Relaxed structures: Pbam Y4C5(010) on Fm-3m Cu(110)

2 cells of Y4C5(010) on 5 of Cu(110), with [001] along [001]; the film is strained by −2.5% and −3.9% in the plane and +1.7% along its normal. The learned potential PET-MAD placed the film on the substrate, for up to three pairs of terminations. DFT then relaxed up to 6 Å on each side of the interface, with the rest of the substrate held and the rest of the film rigid, and the same atoms of each slab alone.

The interface (20 C, 50 Cu and 16 Y atoms), relaxed in r2SCAN+rVV10:
86
Lattice="0 3.5694 0 -12.6197 0 0 0 0 38.4" pbc="T T F"
Cu -11.354 1.783 7.615
Cu -8.83 1.783 7.615
Cu -6.306 1.783 7.615
Cu -3.782 1.783 7.615
Cu -1.258 1.783 7.615
Cu -12.616 3.568 8.75
Cu -10.092 3.568 8.75
Cu -7.568 3.568 8.75
Cu -5.044 3.568 8.75
Cu -2.52 3.568 8.75
Cu -11.353 1.785 10.048
Cu -8.829 1.785 10.048
Cu -6.305 1.785 10.048
Cu -3.781 1.785 10.048
Cu -1.257 1.785 10.048
Cu -12.618 0 11.283
Cu -10.094 0 11.283
Cu -7.57 0 11.283
Cu -5.046 0 11.283
Cu -2.523 0 11.283
Cu -11.358 1.785 12.521
Cu -8.834 1.785 12.521
Cu -6.31 1.785 12.521
Cu -3.786 1.785 12.521
Cu -1.262 1.785 12.521
Cu -0.011 0 13.74
Cu -10.084 0 13.773
Cu -7.571 0 13.822
Cu -5.063 0 13.782
Cu -2.541 0 13.805
Cu -11.354 1.785 14.969
Cu -3.803 1.785 15.043
Cu -1.297 1.785 15.024
Cu -8.824 1.785 15.051
Cu -6.336 1.785 15.064
Cu -0.028 0 16.154
Cu -10.097 0.001 16.257
Cu -5.076 0.001 16.267
Cu -7.591 0.001 16.416
Cu -2.546 0.001 16.372
Cu -11.405 1.785 17.431
Cu -8.841 1.785 17.61
Cu -6.342 1.785 17.645
Cu -3.75 1.785 17.553
Cu -1.35 1.785 17.577
Cu -0.08 0.001 18.493
Cu -4.934 0.001 18.647
Cu -10.2 0.001 18.674
Cu -7.657 0.001 19.053
Cu -2.401 0.002 19.352
C -4.129 0.001 20.376
C -10.48 0.001 20.465
Y -12.317 1.786 20.586
Y -5.963 1.786 20.681
C -7.617 0.001 21.017
C -1.329 0.002 20.995
C -10.835 0.002 21.715
C -4.458 0.001 21.669
Y -9.188 1.786 21.982
Y -2.855 1.786 22.049
C -7.352 0.002 22.314
C -1.04 0.001 22.299
Y -11.524 0.002 23.914
Y -5.188 0.002 23.889
C -9.905 1.786 24.368
C -3.591 1.786 24.392
Y -8.344 0.002 24.88
Y -2.032 0.002 24.901
C -12.459 0.001 26.318
C -6.149 0.001 26.318
Y -10.608 1.786 26.72
Y -4.298 1.786 26.72
C -9.024 0.003 27.217
C -2.714 0.003 27.217
C -12.132 0.001 27.615
C -5.822 0.001 27.615
Y -7.444 1.785 27.98
Y -1.135 1.785 27.98
C -9.245 3.566 28.538
C -2.935 3.566 28.538
Y -11.495 3.569 29.88
Y -5.185 3.569 29.88
C -6.818 1.783 30.304
C -0.508 1.783 30.304
Y -8.267 3.567 30.826
Y -1.957 3.567 30.826

The strained slab of Pbam Y4C5(010) alone (20 C and 16 Y atoms), relaxed in r2SCAN+rVV10:
36
Lattice="0 3.5694 0 -12.6197 0 0 0 0 24" pbc="T T F"
C -10.879 3.567 6.729
C -4.569 3.567 6.729
Y -12.485 1.785 6.953
Y -6.175 1.784 6.953
C -7.674 0.001 7.624
C -1.364 0.001 7.624
C -10.911 0.003 8.028
C -4.601 0.003 8.028
Y -9.319 1.787 8.403
Y -3.01 1.787 8.403
C -7.337 0.005 8.897
C -1.027 0.005 8.897
Y -11.544 0.003 10.333
Y -5.234 0.003 10.333
C -9.936 1.788 10.774
C -3.626 1.788 10.774
Y -8.385 0.003 11.327
Y -2.075 0.003 11.327
C -12.495 0.003 12.748
C -6.185 0.003 12.748
Y -10.644 1.788 13.151
Y -4.334 1.788 13.151
C -9.06 0.005 13.647
C -2.75 0.005 13.647
C -12.168 0.002 14.045
C -5.859 0.002 14.045
Y -7.48 1.786 14.41
Y -1.171 1.786 14.41
C -9.281 3.568 14.968
C -2.971 3.568 14.968
Y -11.531 0.001 16.31
Y -5.221 0.001 16.31
C -6.854 1.784 16.735
C -0.545 1.784 16.735
Y -8.303 3.568 17.256
Y -1.993 3.568 17.256

The interface (20 C, 50 Cu and 16 Y atoms), relaxed in r2SCAN+rVV10:
86
Lattice="0 3.5694 0 -12.6197 0 0 0 0 38.4" pbc="T T F"
Cu -11.354 1.783 7.563
Cu -8.83 1.783 7.563
Cu -6.306 1.783 7.563
Cu -3.782 1.783 7.563
Cu -1.258 1.783 7.563
Cu -12.616 3.568 8.698
Cu -10.092 3.568 8.698
Cu -7.568 3.568 8.698
Cu -5.044 3.568 8.698
Cu -2.52 3.568 8.698
Cu -11.353 1.785 9.995
Cu -8.829 1.785 9.995
Cu -6.305 1.785 9.995
Cu -3.781 1.785 9.995
Cu -1.257 1.785 9.995
Cu -12.618 0 11.23
Cu -10.094 0 11.23
Cu -7.57 0 11.23
Cu -5.046 0 11.23
Cu -2.523 0 11.23
Cu -11.358 1.785 12.469
Cu -8.834 1.785 12.469
Cu -6.31 1.785 12.469
Cu -3.786 1.785 12.469
Cu -1.262 1.785 12.469
Cu -10.102 0 13.747
Cu -7.595 0 13.744
Cu -5.043 0 13.67
Cu -2.503 0 13.731
Cu -12.613 0 13.77
Cu -6.336 1.785 14.926
Cu -3.758 1.785 14.949
Cu -11.357 1.785 15.015
Cu -8.849 1.785 15.033
Cu -1.244 1.785 15.02
Cu -5.055 0.001 16.055
Cu -2.495 0.001 16.247
Cu -12.615 0.001 16.332
Cu -10.1 0.001 16.276
Cu -7.587 0.001 16.284
Cu -6.33 1.786 17.414
Cu -3.765 1.786 17.435
Cu -11.35 1.786 17.562
Cu -8.751 1.786 17.61
Cu -1.3 1.786 17.574
Cu -5.053 0.001 18.362
Cu -9.879 0.001 18.73
Cu -2.695 0.002 18.809
Cu -0.213 0.002 18.87
Cu -7.387 0.002 18.969
Y -11.261 1.787 20.442
Y -5.003 1.786 20.393
C -6.593 0.002 20.831
C -0.193 0.002 20.882
Y -8.208 1.787 21.229
Y -1.826 1.787 21.186
C -4.045 1.787 22.728
C -10.328 1.787 22.773
Y -5.967 0.002 23.135
Y -12.277 0.003 23.18
C -1.239 1.787 23.545
C -7.545 1.787 23.551
C -10.701 1.787 24.045
C -4.394 1.787 24.012
Y -9.111 0.003 24.505
Y -2.815 0.003 24.492
C -7.323 1.787 24.864
C -1.027 1.787 24.861
Y -11.424 1.79 26.316
Y -5.114 1.79 26.316
C -9.858 0.001 26.843
C -3.549 0.001 26.843
Y -8.265 1.785 27.312
Y -1.956 1.785 27.312
C -12.441 1.784 28.811
C -6.131 1.784 28.811
Y -10.512 3.569 29.246
Y -4.202 3.569 29.246
C -8.87 1.786 29.609
C -2.56 1.786 29.609
C -12.104 1.786 30.095
C -5.794 1.786 30.095
Y -7.354 0.003 30.618
Y -1.044 0.003 30.618
C -8.995 1.783 30.902
C -2.685 1.783 30.902

The strained slab of Pbam Y4C5(010) alone (20 C and 16 Y atoms), relaxed in r2SCAN+rVV10:
36
Lattice="0 3.5694 0 -12.6197 0 0 0 0 24" pbc="T T F"
Y -11.514 1.792 6.719
Y -5.204 1.792 6.719
C -6.643 0.008 7.211
C -0.333 0.008 7.211
Y -8.242 1.792 7.662
Y -1.933 1.792 7.662
C -10.551 1.792 9.023
C -4.242 1.792 9.023
Y -12.289 0.008 9.536
Y -5.979 0.008 9.536
C -7.612 1.793 9.963
C -1.302 1.793 9.963
C -10.693 1.792 10.356
C -4.383 1.792 10.356
Y -9.143 0.008 10.832
Y -2.833 0.008 10.832
C -7.183 1.792 11.22
C -0.873 1.792 11.22
Y -11.374 1.795 12.668
Y -5.065 1.795 12.668
C -9.809 0.006 13.195
C -3.499 0.006 13.195
Y -8.216 1.79 13.664
Y -1.906 1.79 13.664
C -12.391 1.789 15.163
C -6.081 1.789 15.163
Y -10.463 0.004 15.598
Y -4.153 0.004 15.598
C -8.82 1.791 15.961
C -2.51 1.791 15.961
C -12.054 1.791 16.447
C -5.745 1.791 16.447
Y -7.304 0.008 16.97
Y -0.995 0.008 16.97
C -8.945 1.788 17.254
C -2.636 1.788 17.254
